Relaxed structures from a DFT study of interstitial O in amorphous In-Ga-Zn oxide (In:Ga:Zn = 5:1:6)

They can include metastable forms and reference structures, such as a clean host or a free molecule. Learned potentials proposed many of the starting structures, and made any amorphous part.

A periodic cell (Ga6In30O91Zn36, charge -1, net moment 1 μB), relaxed in HSE06:
163
Lattice="12.7773 0 0 0 12.7773 0 0 0 12.7773" pbc="T T T"
O 11.704 8.368 0.011
O 12.508 4.021 0.1
In 1.921 4.655 0.058
O 1.054 6.566 0.14
Zn 5.148 8.665 0.09
O 7.642 0.172 0.292
Zn 4.261 12.004 0.349
Zn 9.059 11.565 0.639
In 0.952 8.601 0.663
O 4.334 4.095 0.791
In 8.419 5.152 0.755
O 7.731 7.039 0.76
O 9.188 9.684 0.941
Zn 5.091 2.336 1.067
O 2.597 12.579 1.345
O 10.237 1.775 1.4
O 10.463 5.589 1.387
Zn 11.745 0 1.473
O 6.855 2.352 1.682
O 12.622 10.795 1.724
In 2.018 1.87 1.813
In 11.427 3.384 1.796
O 5.543 8.769 1.989
In 10.974 9.542 1.989
O 5.396 11.956 2.009
Zn 6.841 0.454 2.085
O 2.047 4.153 2.126
O 0.006 1.628 2.25
O 10.123 11.963 2.278
In 6.448 6.922 2.432
Ga 3.822 4.684 2.497
O 1.921 8.783 2.478
O 7.489 5.013 2.63
O 4.462 6.359 2.567
O 3.909 1.837 2.735
O 12.177 7.736 2.746
Zn 3.77 8.249 2.78
Ga 11.161 6.232 3.026
Zn 5.931 10.338 3.079
Zn 1.154 10.629 3.12
Zn 9.765 1.191 3.277
Zn 7.459 3.118 3.295
O 12.027 4.627 3.305
In 3.697 12.364 3.288
O 7.987 0.379 3.646
O 4.038 10.321 3.802
O 9.352 3.129 3.864
Zn 1.04 4.221 3.861
Zn 9.032 11.36 3.896
O 10.287 9.666 4.06
O 1.57 12.375 4.065
Zn 0.082 1.073 4.157
O 3.996 4.15 4.244
Zn 8.36 5.467 4.35
O 9.92 6.635 4.305
O 7.218 7.177 4.339
In 1.064 7.704 4.294
O 7.436 10.18 4.269
Zn 8.713 8.482 4.402
Ga 4.563 2.374 4.563
O 1.385 2.459 4.566
O 4.954 0.473 4.743
O 3.249 7.627 4.684
O 11.06 1.029 4.861
O 6.385 2.702 4.924
O 0.823 9.809 4.915
O 1.501 5.679 5.038
In 7.185 0.684 5.532
In 3.657 9.413 5.642
In 3.57 5.706 5.657
In 11.609 9.479 5.673
In 10.008 3.179 5.81
O 12.331 7.545 5.802
O 8.917 11.871 5.876
Zn 10.754 6.409 6.108
In 1.282 11.657 6.078
O 8.427 4.776 6.208
Ga 1.989 2.297 6.264
O 3.809 2.269 6.339
O 11.39 4.589 6.388
O 5.581 5.59 6.399
In 6.78 7.222 6.433
O 8.448 8.491 6.399
In 7.453 10.385 6.479
O 3.203 11.205 6.478
Zn 4.361 12.717 6.516
Zn 6.802 3.689 6.605
Zn 0.414 5.29 6.626
In 10.543 0.002 6.708
O 5.477 8.893 6.711
O 12.085 11.363 6.698
O 8.165 1.998 6.868
O 6.293 12.083 6.891
O 1.31 0.771 7.08
O 1.101 3.501 7.323
O 2.558 8.332 7.263
O 10.73 2.001 7.479
O 3.257 5.087 7.657
O 10.812 9.394 7.699
O 10.25 6.663 8.006
Zn 8.827 5.343 8.081
Zn 4.432 2.365 8.313
Zn 5.043 5.29 8.331
O 4.247 0.405 8.448
In 12.453 2.483 8.383
O 0.742 6.125 8.438
O 5.968 3.555 8.494
O 7.519 6.81 8.542
In 9.057 8.329 8.544
In 4.275 8.519 8.453
O 7.919 10.119 8.539
Ga 1.344 7.887 8.579
Zn 12.453 10.431 8.659
Zn 5.66 11.884 8.745
In 8.932 1.811 8.833
O 9.801 12.705 8.828
O 1.504 11.022 8.894
In 2.143 0.253 9.033
In 1.992 4.399 9.177
Zn 11.749 6.495 9.227
O 8.91 3.856 9.288
O 12.488 8.452 9.292
O 4.605 10.313 9.369
O 2.884 2.407 9.547
O 4.873 6.842 9.475
O 0.211 0.98 9.724
O 2.558 8.331 9.944
O 0.095 3.752 9.964
In 9.015 11.073 10.007
O 11.299 10.815 10.15
Zn 7.098 3.729 10.219
Zn 6.635 6.929 10.362
O 6.804 11.877 10.398
O 9.392 8.934 10.627
In 2.756 10.395 10.594
O 7.597 1.821 10.655
In 11.388 12.774 10.656
Zn 10.247 4.101 10.76
O 10.91 5.897 10.847
Zn 5.923 10.185 10.827
O 10.694 2.091 10.903
Zn 3.33 6.878 10.901
O 2.795 5.033 10.996
Zn 11.362 9.091 11.029
O 2.613 12.519 11.094
Zn 3.306 1.609 11.306
O 6.653 5.198 11.335
O 6.657 8.564 11.456
Ga 6.614 0.51 11.554
In 0.078 2.36 11.556
O 9.609 12.312 11.668
O 4.425 10.372 12.136
O 1.419 10.103 12.15
O 4.976 1.053 12.253
O 9.088 3.749 12.323
O 12.528 0.364 12.448
In 9.13 1.674 12.403
Zn 5.109 5.394 12.399
Zn 8.404 8.515 12.394
O 2.009 2.468 12.534
In 11.814 6.184 12.638
O 4.207 7.049 12.561
Zn 1.315 11.959 12.685

A periodic cell (Ga6In30O91Zn36, charge -2), relaxed in r2SCAN:
163
Lattice="12.7773 0 0 0 12.7773 0 0 0 12.7773" pbc="T T T"
O 12.514 3.994 0.074
In 1.953 4.625 0.072
O 11.652 8.344 0.066
Zn 5.261 8.647 0.112
O 1.066 6.541 0.163
O 7.596 0.162 0.299
Zn 1.084 11.723 0.263
Zn 4.246 12.017 0.417
In 8.373 5.188 0.596
Zn 8.984 11.545 0.591
O 7.747 7.099 0.72
O 4.291 4.117 0.766
In 0.893 8.547 0.835
O 9.126 9.684 0.876
Zn 5.001 2.329 1.049
O 10.153 1.777 1.449
O 10.452 5.599 1.367
O 2.559 12.544 1.356
Zn 11.554 0.22 1.473
O 6.787 2.362 1.633
In 11.333 3.463 1.746
O 0.01 10.607 1.732
In 1.95 1.838 1.872
In 10.93 9.622 1.946
O 5.574 8.776 2.013
Zn 6.795 0.472 2.084
O 5.37 11.967 2.053
O 2.028 4.134 2.156
O 10.192 11.821 2.182
O 12.701 1.655 2.3
In 6.475 6.923 2.425
Ga 3.8 4.69 2.508
O 7.447 5.023 2.494
O 4.469 6.354 2.561
O 1.989 8.722 2.579
O 3.885 1.828 2.732
O 12.241 7.745 2.72
Zn 3.825 8.239 2.841
Ga 11.182 6.275 2.99
Zn 5.931 10.354 3.101
Zn 7.324 3.196 3.233
Zn 9.648 1.424 3.337
O 12.006 4.644 3.293
Zn 1.174 10.584 3.268
In 3.653 12.342 3.349
O 8.013 0.408 3.584
O 4.055 10.299 3.831
O 9.22 3.366 3.865
Zn 0.986 4.201 3.882
Zn 9.049 11.38 3.858
O 10.247 9.651 3.987
O 1.571 12.373 4.11
Zn 12.772 1.007 4.226
O 7.445 10.184 4.245
O 4.008 4.141 4.25
Zn 8.441 5.37 4.265
O 9.92 6.65 4.254
O 7.254 7.103 4.335
In 1.095 7.67 4.335
Zn 8.709 8.459 4.35
O 1.348 2.423 4.538
Ga 4.575 2.369 4.552
O 5.014 0.483 4.717
O 3.325 7.589 4.747
O 10.917 1.306 4.847
O 6.397 2.729 4.916
O 0.982 9.729 5.036
O 1.514 5.648 5.056
In 7.201 0.697 5.519
In 3.597 5.687 5.694
In 3.602 9.421 5.689
In 11.569 9.534 5.655
In 10.028 3.183 5.819
O 12.303 7.562 5.781
O 8.826 11.935 5.819
O 11.98 11.64 5.865
Zn 10.74 6.422 6.054
Ga 1.986 2.327 6.234
O 8.447 4.845 6.24
In 1.244 11.606 6.234
O 3.809 2.239 6.33
O 8.469 8.499 6.345
O 11.398 4.618 6.354
O 5.621 5.536 6.439
In 6.849 7.166 6.438
Zn 4.389 0.003 6.503
In 7.418 10.375 6.469
O 3.255 11.273 6.474
Zn 6.844 3.721 6.61
Zn 0.393 5.338 6.642
O 5.515 8.876 6.711
In 10.488 12.752 6.691
O 8.182 2.04 6.872
O 6.287 12.108 6.906
O 1.229 0.868 7.115
O 1.111 3.554 7.288
O 2.608 8.312 7.338
O 10.757 1.978 7.512
O 10.73 9.77 7.553
O 3.302 5.04 7.689
O 10.329 6.701 7.969
Zn 8.905 5.38 8.11
Zn 4.401 2.381 8.348
In 12.56 2.358 8.333
Zn 5.073 5.271 8.368
O 0.783 6.153 8.445
In 9.22 8.446 8.404
O 1.161 11.076 8.372
O 4.229 0.417 8.451
O 5.977 3.529 8.533
O 7.611 6.849 8.544
In 4.366 8.509 8.483
O 7.827 10.095 8.56
Zn 12.254 10.234 8.64
Ga 1.389 7.923 8.672
Zn 5.65 11.9 8.738
O 9.804 12.674 8.812
In 8.991 1.823 8.852
In 2.123 0.125 8.978
In 1.966 4.399 9.178
Zn 11.783 6.522 9.236
O 8.935 3.878 9.314
O 4.611 10.332 9.409
O 4.936 6.807 9.522
O 12.565 8.397 9.491
O 2.841 2.396 9.557
O 0.258 0.925 9.794
O 0.049 3.708 9.931
O 2.655 8.371 10.006
In 9.022 11.048 9.978
Zn 7.111 3.747 10.202
O 11.301 10.768 10.244
Zn 6.748 6.931 10.323
O 6.806 11.921 10.375
O 9.421 8.905 10.578
O 7.581 1.853 10.697
Zn 10.373 4.056 10.719
In 11.408 12.729 10.685
O 10.903 5.892 10.822
Zn 6.032 10.191 10.787
In 2.925 10.328 10.841
O 10.689 2.039 10.874
Zn 3.378 6.858 10.928
O 2.788 5.04 10.992
O 2.626 12.403 10.964
Zn 11.377 9.036 11.083
Zn 3.245 1.514 11.273
O 6.783 5.198 11.421
O 6.675 8.553 11.419
In 0.112 2.319 11.548
Ga 6.57 0.52 11.558
O 9.575 12.332 11.655
O 1.468 10.012 12.247
O 4.582 10.399 12.216
O 4.917 1.029 12.254
Zn 8.451 8.5 12.311
In 9.099 1.668 12.376
O 9.289 3.739 12.375
Zn 5.189 5.411 12.447
O 12.504 0.316 12.524
O 2.022 2.416 12.555
In 11.824 6.17 12.614
O 4.277 7.054 12.573

A periodic cell (Ga6In30O91Zn36, charge -2), relaxed in HSE06:
163
Lattice="12.7773 0 0 0 12.7773 0 0 0 12.7773" pbc="T T T"
O 11.669 8.333 0.047
O 12.533 3.987 0.062
In 1.95 4.62 0.066
Zn 5.272 8.632 0.119
O 1.061 6.526 0.198
O 7.624 0.194 0.299
Zn 1.084 11.7 0.283
Zn 4.269 12.013 0.433
Zn 9.016 11.555 0.58
In 8.413 5.187 0.66
O 7.753 7.078 0.736
O 4.288 4.111 0.766
In 0.886 8.533 0.845
O 9.161 9.689 0.865
Zn 4.998 2.323 1.044
O 10.172 1.83 1.446
O 10.478 5.572 1.354
O 2.57 12.539 1.36
Zn 11.549 0.246 1.46
O 6.759 2.358 1.677
O 0.011 10.58 1.737
In 1.965 1.825 1.844
In 11.422 3.451 1.751
O 5.569 8.753 2.028
In 10.936 9.621 1.956
Zn 6.809 0.471 2.092
O 2.032 4.123 2.142
O 5.379 11.968 2.068
O 10.203 11.839 2.175
O 12.728 1.659 2.294
In 6.477 6.913 2.439
Ga 3.799 4.676 2.504
O 7.458 5.027 2.522
O 4.483 6.331 2.566
O 1.974 8.681 2.591
O 3.868 1.823 2.736
O 12.211 7.751 2.711
Zn 3.814 8.205 2.847
Ga 11.178 6.27 2.986
Zn 5.914 10.339 3.112
Zn 9.649 1.459 3.339
Zn 7.313 3.199 3.262
O 12.024 4.654 3.286
Zn 1.182 10.574 3.271
In 3.655 12.343 3.353
O 8.025 0.421 3.597
O 4.033 10.3 3.827
O 9.201 3.363 3.905
Zn 1.009 4.209 3.883
Zn 9.051 11.392 3.861
O 10.245 9.663 3.985
O 1.575 12.369 4.106
Zn 0.01 1.021 4.227
O 3.994 4.137 4.25
O 9.916 6.65 4.243
Zn 8.438 5.381 4.298
O 7.247 7.114 4.342
In 1.083 7.677 4.346
O 7.441 10.202 4.255
Zn 8.701 8.472 4.359
O 1.34 2.435 4.559
Ga 4.559 2.363 4.559
O 5.004 0.482 4.715
O 10.928 1.319 4.846
O 3.316 7.588 4.762
O 6.375 2.72 4.938
O 0.958 9.733 5.033
O 1.512 5.662 5.061
In 7.199 0.7 5.517
In 11.561 9.549 5.65
In 3.59 5.683 5.691
In 3.602 9.419 5.683
In 10.033 3.193 5.83
O 12.286 7.584 5.757
O 8.834 11.953 5.826
O 11.971 11.643 5.888
Zn 10.745 6.432 6.053
Ga 1.978 2.322 6.246
In 1.236 11.603 6.226
O 3.794 2.227 6.326
O 11.396 4.63 6.331
O 8.444 4.826 6.254
O 8.442 8.515 6.347
O 5.605 5.572 6.429
In 6.817 7.204 6.438
In 7.441 10.402 6.468
O 3.24 11.263 6.451
Zn 4.386 12.761 6.499
Zn 6.838 3.718 6.617
In 10.491 0.006 6.675
Zn 0.399 5.316 6.651
O 5.492 8.892 6.716
O 8.192 2.021 6.862
O 6.294 12.114 6.902
O 1.227 0.861 7.12
O 1.099 3.537 7.3
O 2.596 8.331 7.345
O 10.767 1.99 7.513
O 10.731 9.746 7.542
O 3.29 5.019 7.674
O 10.315 6.708 7.971
Zn 8.887 5.394 8.11
In 12.567 2.336 8.344
Zn 4.394 2.369 8.336
O 1.143 11.085 8.342
O 4.217 0.402 8.443
Zn 5.06 5.274 8.35
O 0.788 6.152 8.449
In 9.211 8.453 8.393
O 5.97 3.53 8.516
O 7.6 6.872 8.526
In 4.343 8.529 8.476
O 7.856 10.122 8.546
Zn 12.243 10.235 8.638
Ga 1.388 7.921 8.678
Zn 5.645 11.897 8.743
In 8.974 1.821 8.824
O 9.815 12.698 8.807
In 2.116 0.099 8.966
In 1.969 4.387 9.177
Zn 11.779 6.53 9.227
O 8.942 3.863 9.294
O 4.617 10.322 9.425
O 4.914 6.828 9.487
O 12.566 8.399 9.484
O 2.853 2.396 9.559
O 0.257 0.91 9.798
O 0.076 3.68 9.923
O 2.645 8.385 10.009
In 9.048 11.06 9.957
Zn 7.122 3.739 10.204
O 11.303 10.785 10.243
Zn 6.72 6.936 10.308
O 6.809 11.917 10.38
O 9.418 8.92 10.561
O 7.597 1.838 10.672
Zn 10.338 4.057 10.73
In 11.412 12.737 10.699
O 10.935 5.871 10.826
Zn 6.037 10.192 10.8
O 10.727 2.051 10.94
Zn 3.38 6.862 10.917
In 2.946 10.315 10.872
O 2.632 12.379 10.934
O 2.756 5.053 10.989
Zn 11.369 9.038 11.07
Zn 3.249 1.487 11.261
O 6.729 5.208 11.363
O 6.687 8.552 11.426
In 0.125 2.315 11.538
Ga 6.595 0.521 11.555
O 9.574 12.341 11.637
O 4.936 1.018 12.247
O 4.596 10.394 12.229
O 9.167 3.748 12.322
Zn 8.454 8.499 12.319
O 1.51 9.992 12.285
In 9.113 1.681 12.375
Zn 5.178 5.399 12.433
O 12.516 0.302 12.526
O 2.025 2.406 12.546
In 11.838 6.173 12.608
O 4.28 7.051 12.56

A periodic cell (Ga6In30O90Zn36), relaxed in r2SCAN:
162
Lattice="12.7773 0 0 0 12.7773 0 0 0 12.7773" pbc="T T T"
O 11.639 8.407 0.005
O 12.482 4.035 0.076
In 1.889 4.685 0.065
O 1.027 6.616 0.122
Zn 5.131 8.663 0.078
O 7.629 0.169 0.276
Zn 4.241 12.014 0.343
Zn 8.977 11.534 0.608
In 8.379 5.135 0.663
O 7.705 7.029 0.708
In 0.908 8.673 0.683
O 4.328 4.078 0.792
O 9.076 9.667 0.938
Zn 5.109 2.336 1.079
O 2.58 12.565 1.347
Zn 11.659 0.117 1.423
O 10.215 1.731 1.445
O 10.444 5.619 1.4
O 6.902 2.375 1.645
O 12.746 10.677 1.653
In 2.015 1.88 1.819
In 11.363 3.424 1.773
In 10.938 9.637 1.898
O 5.573 8.771 1.956
O 5.412 11.969 1.985
Zn 6.851 0.471 2.075
O 2.03 4.173 2.135
O 12.766 1.642 2.229
O 10.185 11.836 2.174
In 6.469 6.917 2.411
Ga 3.817 4.683 2.498
O 4.479 6.354 2.534
O 1.974 8.773 2.468
O 7.53 5.009 2.609
O 3.927 1.834 2.73
Zn 3.804 8.242 2.744
O 12.208 7.759 2.791
Ga 11.173 6.259 3.025
Zn 5.962 10.346 3.031
Zn 1.237 10.635 3.096
Zn 7.48 3.126 3.282
O 11.994 4.626 3.334
In 3.72 12.359 3.3
Zn 9.817 1.208 3.357
O 8.031 0.389 3.614
O 4.08 10.301 3.768
O 9.372 3.11 3.931
Zn 1.011 4.207 3.859
Zn 9.031 11.386 3.858
O 10.242 9.689 3.982
Zn 0.13 0.972 4.113
O 1.616 12.336 4.108
O 7.441 10.177 4.244
O 3.978 4.148 4.252
Zn 8.389 5.483 4.308
O 9.939 6.664 4.325
O 7.232 7.185 4.333
In 1.106 7.681 4.271
Zn 8.702 8.496 4.378
O 1.376 2.43 4.515
Ga 4.574 2.377 4.554
O 5.021 0.48 4.729
O 3.283 7.598 4.658
O 11.136 0.728 4.786
O 6.4 2.736 4.909
O 0.883 9.81 4.89
O 1.457 5.672 5.057
In 7.205 0.703 5.528
In 11.651 9.483 5.457
In 3.729 9.392 5.616
In 3.554 5.7 5.673
In 9.894 3.274 5.915
O 12.33 7.607 5.876
O 8.886 11.871 5.855
Zn 10.731 6.49 6.133
Ga 1.958 2.256 6.223
O 8.371 4.901 6.226
In 1.301 11.567 6.171
O 3.787 2.224 6.325
O 5.574 5.57 6.42
In 6.853 7.16 6.429
O 8.543 8.501 6.423
O 3.276 11.197 6.447
In 7.42 10.368 6.452
Zn 4.379 12.747 6.501
Zn 6.755 3.745 6.599
O 11.3 4.66 6.55
Zn 0.372 5.268 6.631
O 5.555 8.87 6.71
In 10.558 12.697 6.698
O 11.988 11.081 6.823
O 8.141 2.083 6.884
O 6.305 12.1 6.903
O 1.239 0.735 7.051
O 2.609 8.292 7.222
O 1.082 3.481 7.284
O 10.729 1.95 7.397
O 3.252 5.048 7.664
O 10.241 6.816 8.028
Zn 8.895 5.376 8.114
Zn 4.418 2.392 8.307
O 4.256 0.432 8.444
In 12.423 2.469 8.355
Zn 5.024 5.292 8.355
O 0.728 6.126 8.425
O 5.958 3.566 8.513
Ga 1.356 7.889 8.527
In 4.313 8.5 8.454
O 7.919 10.128 8.526
O 7.483 6.758 8.584
In 8.923 8.31 8.646
Zn 12.573 10.418 8.708
Zn 5.654 11.899 8.734
O 1.582 11.051 8.768
O 9.788 12.687 8.804
In 8.963 1.818 8.852
In 2.16 0.299 9.029
In 1.954 4.401 9.176
Zn 11.758 6.549 9.225
O 12.493 8.5 9.2
O 8.937 3.883 9.293
O 4.622 10.322 9.352
O 2.86 2.415 9.547
O 4.86 6.813 9.518
O 0.213 0.97 9.707
O 0.025 3.757 9.947
O 2.566 8.342 9.906
O 11.255 10.774 10.034
In 8.956 11.105 10.025
Zn 7.093 3.738 10.189
Zn 6.599 6.877 10.427
O 6.797 11.889 10.394
O 9.378 8.952 10.645
In 2.772 10.411 10.572
In 11.391 12.739 10.616
O 7.598 1.845 10.671
Zn 10.342 4.095 10.728
O 10.658 2.051 10.815
O 10.882 5.941 10.814
Zn 5.912 10.197 10.832
Zn 3.274 6.891 10.912
O 2.766 5.04 10.994
Zn 11.37 9.104 11.01
O 2.602 12.525 11.094
Zn 3.294 1.622 11.318
O 6.723 5.151 11.425
O 6.635 8.559 11.421
Ga 6.586 0.532 11.548
In 0.077 2.349 11.546
O 9.628 12.291 11.673
O 1.333 10.107 12.036
O 4.407 10.372 12.138
O 4.957 1.065 12.26
O 12.506 0.355 12.428
In 9.131 1.664 12.397
O 9.294 3.737 12.379
Zn 5.112 5.387 12.426
Zn 8.37 8.505 12.375
O 1.998 2.48 12.53
O 4.21 7.038 12.543
In 11.78 6.215 12.63
Zn 1.275 11.919 12.724
